Relaxed crystal structures

Y18Cu6SnSi5S42 (R3), relaxed in r2SCANh:
{"group": "R3", "cell": {"a": 17.077, "c": 17.327}, "sites": [["Y", "9b", 0.0285, 0.5018, 0], ["Y", "9b", 0.0307, 0.5032, 0.6677], ["Y", "9b", 0.032, 0.5018, 0.3377], ["Y", "9b", 0.1692, 0.1387, 0.1678], ["Y", "9b", 0.1699, 0.1402, 0.4962], ["Y", "9b", 0.171, 0.1397, 0.838], ["Cu", "9b", 0.0002, 0.6667, 0.1486], ["Cu", "9b", 0.0005, 0.6691, 0.6485], ["Sn", "3a", 0, 0, 0.693], ["Si", "3a", 0, 0, 0.031], ["Si", "3a", 0, 0, 0.3612], ["Si", "9b", 0.0003, 0.3321, 0.5312], ["S", "3a", 0, 0, 0.2399], ["S", "3a", 0, 0, 0.5591], ["S", "3a", 0, 0, 0.9096], ["S", "9b", 0.0017, 0.3346, 0.0763], ["S", "9b", 0.0183, 0.1233, 0.4085], ["S", "9b", 0.0189, 0.1228, 0.0797], ["S", "9b", 0.0197, 0.1332, 0.7549], ["S", "9b", 0.0202, 0.5478, 0.1532], ["S", "9b", 0.0196, 0.5481, 0.4912], ["S", "9b", 0.021, 0.5483, 0.8216], ["S", "9b", 0.1215, 0.4368, 0.9131], ["S", "9b", 0.122, 0.4351, 0.5823], ["S", "9b", 0.1242, 0.4391, 0.2461], ["S", "9b", 0.1376, 0.6868, 0.9883], ["S", "9b", 0.1391, 0.6885, 0.6572], ["S", "9b", 0.1411, 0.6855, 0.3196]]}

KY18Cu5Si6S42 (R3), relaxed in r2SCANh:
{"group": "R3", "cell": {"a": 17.105, "c": 17.357}, "sites": [["K", "3a", 0, 0, 0], ["Y", "9b", 0.0289, 0.1919, 0.4309], ["Y", "9b", 0.0314, 0.1965, 0.7642], ["Y", "9b", 0.0331, 0.2005, 0.088], ["Y", "9b", 0.1665, 0.6988, 0.5873], ["Y", "9b", 0.1704, 0.6965, 0.9281], ["Y", "9b", 0.1701, 0.6972, 0.2643], ["Cu", "3a", 0, 0, 0.1557], ["Cu", "3a", 0, 0, 0.2998], ["Cu", "3a", 0, 0, 0.4552], ["Cu", "3a", 0, 0, 0.6159], ["Cu", "3a", 0, 0, 0.7776], ["Si", "9b", 0.0001, 0.6677, 0.0645], ["Si", "9b", 0.001, 0.3356, 0.8981], ["S", "9b", 0.0002, 0.666, 0.8527], ["S", "9b", 0.001, 0.337, 0.0197], ["S", "9b", 0.0167, 0.5611, 0.3491], ["S", "9b", 0.0194, 0.5642, 0.0163], ["S", "9b", 0.0197, 0.1379, 0.2807], ["S", "9b", 0.0204, 0.1392, 0.6099], ["S", "9b", 0.0197, 0.5636, 0.6805], ["S", "9b", 0.0244, 0.1542, 0.9316], ["S", "9b", 0.1199, 0.3487, 0.5155], ["S", "9b", 0.124, 0.3511, 0.1828], ["S", "9b", 0.1239, 0.3585, 0.8465], ["S", "9b", 0.1364, 0.1179, 0.1117], ["S", "9b", 0.1388, 0.1192, 0.4454], ["S", "9b", 0.1396, 0.1183, 0.7718]]}

Y18Cu6ZrSi5S42 (R3), relaxed in r2SCANh:
{"group": "R3", "cell": {"a": 17.002, "c": 17.531}, "sites": [["Y", "9b", 0.0257, 0.4999, 0], ["Y", "9b", 0.0291, 0.5025, 0.6695], ["Y", "9b", 0.0316, 0.5, 0.3419], ["Y", "9b", 0.1666, 0.1406, 0.4955], ["Y", "9b", 0.1688, 0.1399, 0.1692], ["Y", "9b", 0.1701, 0.139, 0.8419], ["Cu", "9b", 0.0006, 0.6672, 0.4798], ["Cu", "9b", 0.001, 0.6714, 0.6463], ["Zr", "3a", 0, 0, 0.6934], ["Si", "3a", 0, 0, 0.0335], ["Si", "3a", 0, 0, 0.3609], ["Si", "9b", 0.0011, 0.3357, 0.1993], ["S", "3a", 0, 0, 0.2407], ["S", "3a", 0, 0, 0.5573], ["S", "3a", 0, 0, 0.9131], ["S", "9b", 0.0021, 0.3353, 0.0786], ["S", "9b", 0.0166, 0.1235, 0.407], ["S", "9b", 0.0183, 0.1231, 0.0815], ["S", "9b", 0.0177, 0.1321, 0.7573], ["S", "9b", 0.0177, 0.5457, 0.15], ["S", "9b", 0.0184, 0.5468, 0.8206], ["S", "9b", 0.0199, 0.5482, 0.492], ["S", "9b", 0.1208, 0.4368, 0.9139], ["S", "9b", 0.1223, 0.4354, 0.5851], ["S", "9b", 0.1242, 0.441, 0.2469], ["S", "9b", 0.1356, 0.6846, 0.9867], ["S", "9b", 0.1388, 0.6884, 0.6584], ["S", "9b", 0.1428, 0.6827, 0.3169]]}

Ba2ZrS4 (Pnma), no spin, relaxed in r2SCANh:
{"group": "Pnma", "cell": {"a": 9.18, "b": 7.15, "c": 12.918}, "sites": [["Ba", "4c", 0.6231, 0.25, 0.4388], ["Ba", "4c", -0.02, 0.25, 0.6827], ["Zr", "4c", 0.2163, 0.25, 0.4275], ["S", "4c", 0.9572, 0.25, 0.4222], ["S", "4c", 0.3123, 0.25, 0.5991], ["S", "8d", 0.3287, 0.9876, 0.3484]]}

Ba2TiS4 (Pnma), no spin, relaxed in r2SCANh:
{"group": "Pnma", "cell": {"a": 9.087, "b": 6.877, "c": 12.494}, "sites": [["Ba", "4c", 0.6322, 0.25, 0.4226], ["Ba", "4c", 0.977, 0.25, 0.6754], ["Ti", "4c", 0.2266, 0.25, 0.4267], ["S", "4c", 0.9808, 0.25, 0.4105], ["S", "4c", 0.3076, 0.25, 0.5968], ["S", "8d", 0.3306, 0.9923, 0.3506]]}

Y18AgCu5Si6S42 (R3), relaxed in r2SCANh:
{"group": "R3", "cell": {"a": 17.166, "c": 17.046}, "sites": [["Ag", "3a", 0, 0, 0], ["Y", "9b", 0.033, 0.1948, 0.4822], ["Y", "9b", 0.033, 0.1957, 0.8172], ["Y", "9b", 0.0344, 0.1969, 0.1485], ["Y", "9b", 0.1704, 0.701, 0.6496], ["Y", "9b", 0.1718, 0.7, 0.3161], ["Y", "9b", 0.1715, 0.7, 0.9822], ["Cu", "3a", 0, 0, 0.1661], ["Cu", "3a", 0, 0, 0.3306], ["Cu", "3a", 0, 0, 0.4973], ["Cu", "3a", 0, 0, 0.6644], ["Cu", "3a", 0, 0, 0.83], ["Si", "9b", 0.0013, 0.3338, 0.2859], ["Si", "9b", 0.0011, 0.6676, 0.4528], ["S", "9b", 0.0002, 0.335, 0.0755], ["S", "9b", 0.0001, 0.6664, 0.2424], ["S", "9b", 0.0195, 0.5646, 0.7367], ["S", "9b", 0.0199, 0.5633, 0.0697], ["S", "9b", 0.0211, 0.5646, 0.4038], ["S", "9b", 0.0228, 0.1395, 0.6593], ["S", "9b", 0.0232, 0.1396, 0.3247], ["S", "9b", 0.025, 0.1505, 0.9906], ["S", "9b", 0.1218, 0.3514, 0.57], ["S", "9b", 0.1225, 0.3554, 0.9025], ["S", "9b", 0.124, 0.3541, 0.2363], ["S", "9b", 0.1399, 0.1165, 0.1573], ["S", "9b", 0.1395, 0.1168, 0.4917], ["S", "9b", 0.1397, 0.1166, 0.8265]]}

Y18Cu6TiSi5S42 (R3), relaxed in r2SCANh:
{"group": "R3", "cell": {"a": 17.099, "c": 17.181}, "sites": [["Y", "9b", 0.0314, 0.5034, 0], ["Y", "9b", 0.0323, 0.503, 0.3357], ["Y", "9b", 0.0322, 0.504, 0.6674], ["Y", "9b", 0.1705, 0.1385, 0.1673], ["Y", "9b", 0.1698, 0.1383, 0.4985], ["Y", "9b", 0.1716, 0.1387, 0.8353], ["Cu", "9b", 0, 0.6671, 0.4842], ["Cu", "9b", 0.0002, 0.6678, 0.6507], ["Ti", "3a", 0, 0, 0.6965], ["Si", "3a", 0, 0, 0.0304], ["Si", "3a", 0, 0, 0.3622], ["Si", "9b", 0.0002, 0.3328, 0.5306], ["S", "3a", 0, 0, 0.2401], ["S", "3a", 0, 0, 0.5664], ["S", "3a", 0, 0, 0.9081], ["S", "9b", 0.001, 0.334, 0.075], ["S", "9b", 0.0193, 0.1233, 0.4103], ["S", "9b", 0.0194, 0.1284, 0.7498], ["S", "9b", 0.0196, 0.1229, 0.0796], ["S", "9b", 0.022, 0.5488, 0.1558], ["S", "9b", 0.0218, 0.5489, 0.8233], ["S", "9b", 0.022, 0.5496, 0.4913], ["S", "9b", 0.1223, 0.4363, 0.9128], ["S", "9b", 0.1226, 0.4357, 0.581], ["S", "9b", 0.1234, 0.4375, 0.2463], ["S", "9b", 0.1389, 0.6884, 0.9898], ["S", "9b", 0.1405, 0.6878, 0.3227], ["S", "9b", 0.1396, 0.6892, 0.6576]]}

Y18Cu6TiSi5S42 (R3), relaxed in HSEsol:
{"group": "R3", "cell": {"a": 16.958, "c": 16.858}, "sites": [["Y", "9b", 0.0331, 0.5045, 0], ["Y", "9b", 0.0334, 0.504, 0.3349], ["Y", "9b", 0.0337, 0.505, 0.6672], ["Y", "9b", 0.1715, 0.1379, 0.1671], ["Y", "9b", 0.171, 0.1377, 0.4987], ["Y", "9b", 0.1725, 0.1382, 0.8346], ["Cu", "9b", 0.0004, 0.6667, 0.1545], ["Cu", "9b", 0.0002, 0.6675, 0.6544], ["Ti", "3a", 0, 0, 0.6963], ["Si", "3a", 0, 0, 0.0297], ["Si", "3a", 0, 0, 0.3621], ["Si", "9b", 0.0002, 0.333, 0.53], ["S", "3a", 0, 0, 0.2381], ["S", "3a", 0, 0, 0.5649], ["S", "3a", 0, 0, 0.9056], ["S", "9b", 0.0009, 0.3339, 0.0726], ["S", "9b", 0.0205, 0.1245, 0.4109], ["S", "9b", 0.0204, 0.1294, 0.7492], ["S", "9b", 0.0206, 0.1239, 0.0797], ["S", "9b", 0.0239, 0.5492, 0.1594], ["S", "9b", 0.0236, 0.5491, 0.8265], ["S", "9b", 0.0236, 0.5498, 0.4941], ["S", "9b", 0.1237, 0.436, 0.5808], ["S", "9b", 0.1236, 0.4364, 0.9129], ["S", "9b", 0.1244, 0.4373, 0.2465], ["S", "9b", 0.1406, 0.6902, 0.993], ["S", "9b", 0.1411, 0.6907, 0.6605], ["S", "9b", 0.1417, 0.6897, 0.3262]]}

Y3CuSiS7 (P63), relaxed in HSEsol:
{"group": "P6_3", "cell": {"a": 9.793, "c": 5.599}, "sites": [["Y", "6c", 0.1271, 0.3571, 0], ["Cu", "2a", 0, 0, 0.4635], ["Si", "2b", "1/3", "2/3", 0.5876], ["S", "2b", "1/3", "2/3", 0.2147], ["S", "6c", 0.0928, 0.2583, 0.4796], ["S", "6c", 0.1062, 0.5844, 0.738]]}

Y18Cu6GeSi5S42 (R3), relaxed in r2SCANh:
{"group": "R3", "cell": {"a": 17.108, "c": 17.135}, "sites": [["Y", "9b", 0.032, 0.5038, 0], ["Y", "9b", 0.033, 0.5039, 0.3343], ["Y", "9b", 0.0325, 0.5042, 0.6668], ["Y", "9b", 0.1707, 0.1381, 0.1669], ["Y", "9b", 0.171, 0.1386, 0.499], ["Y", "9b", 0.1713, 0.1386, 0.8346], ["Cu", "9b", 0.0001, 0.6667, 0.1511], ["Cu", "9b", 0.0001, 0.6675, 0.6511], ["Ge", "3a", 0, 0, 0.6954], ["Si", "3a", 0, 0, 0.0299], ["Si", "3a", 0, 0, 0.3625], ["Si", "9b", 0, 0.333, 0.53], ["S", "3a", 0, 0, 0.2401], ["S", "3a", 0, 0, 0.5688], ["S", "3a", 0, 0, 0.9076], ["S", "9b", 0.0004, 0.3336, 0.0743], ["S", "9b", 0.0198, 0.1229, 0.0792], ["S", "9b", 0.0196, 0.123, 0.4114], ["S", "9b", 0.0204, 0.1266, 0.749], ["S", "9b", 0.0223, 0.5493, 0.1564], ["S", "9b", 0.0219, 0.5492, 0.4908], ["S", "9b", 0.0225, 0.5493, 0.8234], ["S", "9b", 0.1226, 0.4359, 0.5799], ["S", "9b", 0.1226, 0.4364, 0.9126], ["S", "9b", 0.1233, 0.4369, 0.2458], ["S", "9b", 0.1392, 0.6888, 0.99], ["S", "9b", 0.1405, 0.6886, 0.323], ["S", "9b", 0.1396, 0.6893, 0.6573]]}

NaY18Cu5Si6S42 (R3), relaxed in r2SCANh:
{"group": "R3", "cell": {"a": 17.072, "c": 17.268}, "sites": [["Na", "3a", 0, 0, 0], ["Y", "9b", 0.0304, 0.1935, 0.4294], ["Y", "9b", 0.0317, 0.1956, 0.7621], ["Y", "9b", 0.0318, 0.1977, 0.0888], ["Y", "9b", 0.1691, 0.6982, 0.5895], ["Y", "9b", 0.17, 0.6979, 0.2623], ["Y", "9b", 0.1703, 0.6975, 0.9268], ["Cu", "3a", 0, 0, 0.1471], ["Cu", "3a", 0, 0, 0.2938], ["Cu", "3a", 0, 0, 0.4513], ["Cu", "3a", 0, 0, 0.6134], ["Cu", "3a", 0, 0, 0.7771], ["Si", "9b", 0.0005, 0.3323, 0.2309], ["Si", "9b", 0.0003, 0.6678, 0.0639], ["S", "9b", 0.0003, 0.6674, 0.1858], ["S", "9b", 0.0006, 0.3356, 0.0194], ["S", "9b", 0.0171, 0.5615, 0.3481], ["S", "9b", 0.0198, 0.563, 0.6803], ["S", "9b", 0.0197, 0.5642, 0.0154], ["S", "9b", 0.0205, 0.1386, 0.277], ["S", "9b", 0.0211, 0.1396, 0.6072], ["S", "9b", 0.0221, 0.1445, 0.935], ["S", "9b", 0.1213, 0.3512, 0.5151], ["S", "9b", 0.1232, 0.3512, 0.1818], ["S", "9b", 0.1239, 0.3556, 0.8469], ["S", "9b", 0.1363, 0.1166, 0.1073], ["S", "9b", 0.1394, 0.1187, 0.4422], ["S", "9b", 0.1397, 0.1182, 0.7708]]}

LiY18Cu5Si6S42 (R3), relaxed in r2SCANh:
{"group": "R3", "cell": {"a": 17.077, "c": 17.172}, "sites": [["Li", "3a", 0, 0, 0], ["Y", "9b", 0.032, 0.1948, 0.445], ["Y", "9b", 0.0323, 0.1951, 0.7777], ["Y", "9b", 0.0318, 0.1957, 0.1077], ["Y", "9b", 0.1705, 0.6989, 0.2777], ["Y", "9b", 0.1702, 0.6986, 0.6082], ["Y", "9b", 0.1707, 0.6986, 0.9439], ["Cu", "3a", 0, 0, 0.1459], ["Cu", "3a", 0, 0, 0.3008], ["Cu", "3a", 0, 0, 0.4628], ["Cu", "3a", 0, 0, 0.6274], ["Cu", "3a", 0, 0, 0.7929], ["Si", "9b", 0.0002, 0.6675, 0.0806], ["Si", "9b", 0.0008, 0.3338, 0.9142], ["S", "9b", 0.0002, 0.3343, 0.0365], ["S", "9b", 0.0002, 0.6672, 0.2029], ["S", "9b", 0.0184, 0.5624, 0.3646], ["S", "9b", 0.0201, 0.5633, 0.6974], ["S", "9b", 0.0197, 0.5639, 0.0317], ["S", "9b", 0.0213, 0.1381, 0.9545], ["S", "9b", 0.0216, 0.1394, 0.2901], ["S", "9b", 0.0221, 0.1399, 0.6216], ["S", "9b", 0.1226, 0.3521, 0.1981], ["S", "9b", 0.1226, 0.3531, 0.5317], ["S", "9b", 0.1236, 0.3536, 0.8644], ["S", "9b", 0.138, 0.1169, 0.1221], ["S", "9b", 0.1398, 0.1178, 0.4558], ["S", "9b", 0.1397, 0.1177, 0.787]]}
